Relaxed surfaces of Zr4CuAl (P-6m2)

Miller indices refer to the conventional cell with roughly a = 4.9 Å, c = 5.8 Å. A slab's termination, or an adsorbate's site, needn't be the most stable one. Unless it was free, the lattice is the bulk crystal's, which may come from another functional.

A (11-20) slab (5 Al, 5 Cu and 20 Zr atoms), relaxed in r2SCAN:
30
Lattice="5.9277 0 0 0 8.3596 0 0 0 24.6529" pbc="T T F"
Zr 2.964 1.331 7.371
Al 2.964 6.853 7.44
Zr 1.474 4.104 7.622
Zr 4.454 4.104 7.622
Zr 0 7.023 7.702
Cu 0 1.604 7.821
Zr 1.576 0.047 9.838
Zr 4.352 0.047 9.838
Al 2.964 2.757 9.874
Cu 0 5.6 9.937
Zr 2.964 5.564 9.878
Zr 0 2.879 10.155
Cu 0 1.228 12.326
Zr 2.964 1.381 12.326
Zr 1.646 4.192 12.326
Zr 4.282 4.192 12.326
Zr 0 6.894 12.326
Al 2.964 6.962 12.326
Zr 0 2.879 14.498
Cu 0 5.6 14.716
Zr 1.576 0.047 14.815
Zr 4.352 0.047 14.815
Al 2.964 2.757 14.779
Zr 2.964 5.564 14.775
Cu 0 1.604 16.832
Zr 1.474 4.104 17.031
Zr 4.454 4.104 17.031
Zr 0 7.023 16.95
Al 2.964 6.853 17.213
Zr 2.964 1.331 17.282

A (0001) slab (3 Al, 3 Cu and 12 Zr atoms), relaxed in r2SCAN with the first 9 atoms held:
18
Lattice="4.8264 0 0 -2.4132 4.1798 0 0 0 31.1899" pbc="T T F"
Zr 2.413 1.393 11.835
Cu 0 2.787 11.835
Zr 0 0 13.428
Al 2.413 1.393 14.798
Zr 0 2.787 14.798
Zr 0 0 16.169
Zr 2.413 1.393 17.762
Cu 0 2.787 17.762
Zr 0 0 19.355
Zr 0 0 7.483
Al 2.413 1.393 8.689
Zr 0 2.787 9.078
Zr 0 0 10.245
Al 2.413 1.393 20.731
Zr 0 2.787 20.776
Zr 0 0 22.173
Cu 0 2.787 23.457
Zr 2.413 1.393 23.577

A (10-12) slab (5 Al, 5 Cu and 20 Zr atoms), relaxed in r2SCAN with the first 10 atoms held:
30
Lattice="4.8264 0 0 0 10.248 0 0 0 25.4767" pbc="T T F"
Zr 2.413 4.565 10.724
Al 0 9.689 10.724
Cu 2.413 2.292 12.335
Zr 0 7.416 12.335
Zr 2.413 9.346 12.648
Zr 0 4.35 12.829
Zr 0 1.156 13.141
Al 2.413 6.28 13.141
Zr 2.413 4.006 14.753
Cu 0 9.13 14.753
Zr 2.413 5.796 7.743
Zr 0 4.516 7.785
Zr 0 0.724 7.987
Cu 2.413 9.065 7.991
Al 2.413 2.892 8.207
Zr 0 7.728 8.429
Zr 2.413 0.657 9.944
Cu 0 5.659 10.116
Zr 0 2.501 10.164
Zr 2.413 7.725 10.427
Zr 0 6.01 15.064
Zr 2.413 1.021 15.223
Al 0 2.877 15.638
Zr 2.413 8.106 15.55
Zr 0 0.356 17.04
Cu 2.413 5.834 17.064
Zr 2.413 2.654 17.468
Zr 0 4.826 17.797
Zr 0 7.798 17.794
Al 2.413 9.687 18.018

A (10-11) slab (5 Al, 5 Cu and 20 Zr atoms), relaxed in r2SCAN with the first 12 atoms held:
30
Lattice="4.8264 0 0 2.4132 7.2531 0 0 0 30.9412" pbc="T T F"
Zr 2.413 0.83 12.624
Zr 2.413 5.978 12.845
Zr 4.826 4.055 13.193
Al 2.413 3.252 14.332
Zr 4.826 1.329 14.681
Cu 4.826 6.477 14.901
Zr 2.413 5.674 16.04
Zr 4.826 3.569 16.261
Zr 2.413 1.646 16.609
Al 4.826 0.843 17.748
Zr 4.826 6.173 18.097
Cu 2.413 4.068 18.317
Al 4.826 0.816 7.516
Zr 4.826 5.877 7.923
Cu 2.413 4.218 8.437
Zr 2.413 1.162 9.155
Zr 4.826 3.097 9.421
Zr 2.413 6.579 9.801
Al 4.826 5.668 10.91
Zr 2.413 3.751 11.255
Cu 4.826 1.572 11.596
Zr 4.826 3.308 19.46
Zr 2.413 1.19 19.642
Zr 2.413 6.505 20.03
Al 4.826 5.711 21.281
Zr 2.413 3.858 21.472
Cu 4.826 1.699 21.642
Zr 2.413 1.079 22.643
Zr 2.413 6.185 23.034
Zr 4.826 3.711 23.32

A (21-30) slab (7 Al, 7 Cu and 28 Zr atoms), relaxed in r2SCAN with the first 14 atoms held:
42
Lattice="5.9277 0 0 0 12.7696 0 0 0 25.5322" pbc="T T F"
Zr 0 3.648 11.186
Al 2.964 3.648 11.186
Zr 1.593 0.912 11.713
Zr 4.335 0.912 11.713
Cu 0 10.945 12.239
Zr 2.964 10.945 12.239
Zr 0 8.209 12.766
Al 2.964 8.209 12.766
Zr 1.593 5.473 13.293
Zr 4.335 5.473 13.293
Cu 0 2.736 13.819
Zr 2.964 2.736 13.819
Zr 0 0 14.346
Al 2.964 0 14.346
Zr 2.964 10.029 7.542
Cu 0 9.817 7.926
Al 2.964 7.195 8.012
Zr 0 7.129 8.431
Zr 1.566 4.508 8.591
Zr 4.361 4.508 8.591
Zr 2.964 1.745 8.984
Cu 0 1.976 9.231
Al 2.964 11.833 9.629
Zr 0 11.967 9.635
Zr 1.585 9.158 10.1
Zr 4.343 9.158 10.1
Zr 2.964 6.369 10.656
Cu 0 6.324 10.87
Zr 1.596 10.081 14.918
Zr 4.331 10.081 14.918
Zr 2.964 7.27 15.414
Cu 0 7.396 15.35
Zr 0 4.549 15.677
Al 2.964 4.491 16.094
Zr 1.523 1.821 16.419
Zr 4.405 1.821 16.419
Cu 0 12.096 16.799
Zr 2.964 11.851 17.108
Zr 0 9.392 17.389
Al 2.964 9.065 17.554
Zr 1.337 6.528 17.705
Zr 4.59 6.528 17.705

A (11-21) slab (10 Al, 10 Cu and 40 Zr atoms), relaxed in r2SCAN:
60
Lattice="8.3596 0 0 0 12.8001 0 0 0 26.1755" pbc="T T F"
Zr 6.948 1.065 7.874
Cu 1.367 0.47 8.081
Zr 4.131 12.376 8.24
Zr 0.162 6.234 8.447
Al 6.854 11.062 8.534
Zr 5.574 4.216 8.551
Al 2.726 4.652 8.636
Zr 1.341 10.549 8.62
Zr 0.024 3.383 9.101
Zr 4.271 9.705 9.181
Zr 2.862 1.946 9.836
Cu 5.588 1.852 9.9
Cu 1.481 8.144 9.898
Zr 6.962 8.374 9.933
Zr 4.121 6.779 10.206
Zr 0.069 0.317 10.341
Al 6.921 5.491 10.753
Al 2.766 11.844 10.794
Zr 5.57 11.893 10.847
Zr 1.388 5.251 10.999
Zr 4.273 4.237 11.363
Zr 0.021 10.587 11.365
Cu 1.342 2.652 12.016
Zr 6.968 2.727 11.989
Zr 2.812 9.147 12.03
Cu 5.51 9.195 12.009
Zr 4.07 1.256 12.519
Zr 0.039 7.626 12.532
Zr 5.577 6.508 13.019
Al 2.806 6.389 13.1
Al 6.986 12.78 13.076
Zr 1.397 12.662 13.156
Zr 4.219 11.544 13.644
Zr 8.25 5.114 13.657
Zr 6.992 10.023 14.145
Zr 2.788 3.642 14.186
Cu 5.521 3.718 14.16
Cu 1.33 9.975 14.167
Zr 0.093 2.132 14.813
Zr 4.2 8.583 14.811
Zr 5.567 1.119 15.176
Zr 1.39 7.277 15.329
Al 2.741 0.879 15.423
Al 6.945 7.326 15.381
Zr 4.249 6.053 15.834
Zr 8.301 12.391 15.969
Zr 2.782 10.796 16.243
Zr 7.042 4.424 16.34
Cu 1.408 4.517 16.276
Cu 5.661 11.025 16.277
Zr 0.091 9.464 16.995
Zr 4.204 2.986 17.074
Al 6.906 1.718 17.539
Zr 1.394 2.154 17.625
Al 2.674 8.108 17.642
Zr 5.521 8.621 17.556
Zr 4.342 0.135 17.729
Zr 8.311 6.794 17.935
Cu 5.547 5.899 18.095
Zr 2.768 5.304 18.302

A (11-24) slab (9 Al, 9 Cu and 36 Zr atoms), relaxed in r2SCAN:
54
Lattice="8.3596 0 0 0 11.3276 0 0 0 25.2919" pbc="T T F"
Zr 0.36 2.289 7.519
Al 1.274 10.764 7.633
Zr 0.019 7.802 7.739
Zr 6.917 0.158 7.85
Zr 1.612 5.008 7.837
Cu 7.203 5.112 8.005
Zr 4.057 0.233 8.714
Al 5.655 8.913 8.7
Cu 2.73 2.766 8.818
Zr 4.379 6.061 8.776
Zr 5.482 2.957 8.882
Zr 2.835 8.88 9.051
Zr 8.32 9.471 9.952
Zr 8.208 3.877 10.131
Al 1.375 6.721 10.095
Zr 1.235 0.913 10.196
Zr 6.916 6.824 10.225
Cu 6.876 1.074 10.284
Zr 2.768 4.44 10.957
Al 5.544 4.64 11.339
Zr 5.608 10.3 11.336
Zr 4.067 7.29 11.44
Cu 2.801 10.281 11.429
Zr 4.077 1.639 11.58
Zr 0.11 5.355 12.505
Al 1.375 2.596 12.646
Zr 6.917 2.596 12.646
Zr 1.293 8.26 12.646
Cu 6.895 8.26 12.646
Zr 0.11 11.166 12.787
Zr 4.077 3.553 13.712
Cu 2.801 6.239 13.863
Zr 4.067 9.23 13.852
Al 5.544 0.553 13.953
Zr 5.608 6.221 13.956
Zr 2.768 0.752 14.335
Cu 6.876 4.118 15.008
Zr 1.235 4.28 15.096
Zr 6.916 9.697 15.067
Zr 8.208 1.316 15.161
Al 1.375 9.799 15.197
Zr 8.32 7.049 15.34
Zr 2.835 7.641 16.241
Zr 5.482 2.236 16.41
Cu 2.73 2.427 16.474
Zr 4.379 10.46 16.516
Zr 4.057 4.959 16.578
Al 5.655 7.608 16.592
Cu 7.203 0.081 17.287
Zr 6.917 5.034 17.442
Zr 1.612 0.184 17.455
Zr 0.019 8.718 17.553
Al 1.274 5.757 17.658
Zr 0.36 2.904 17.773
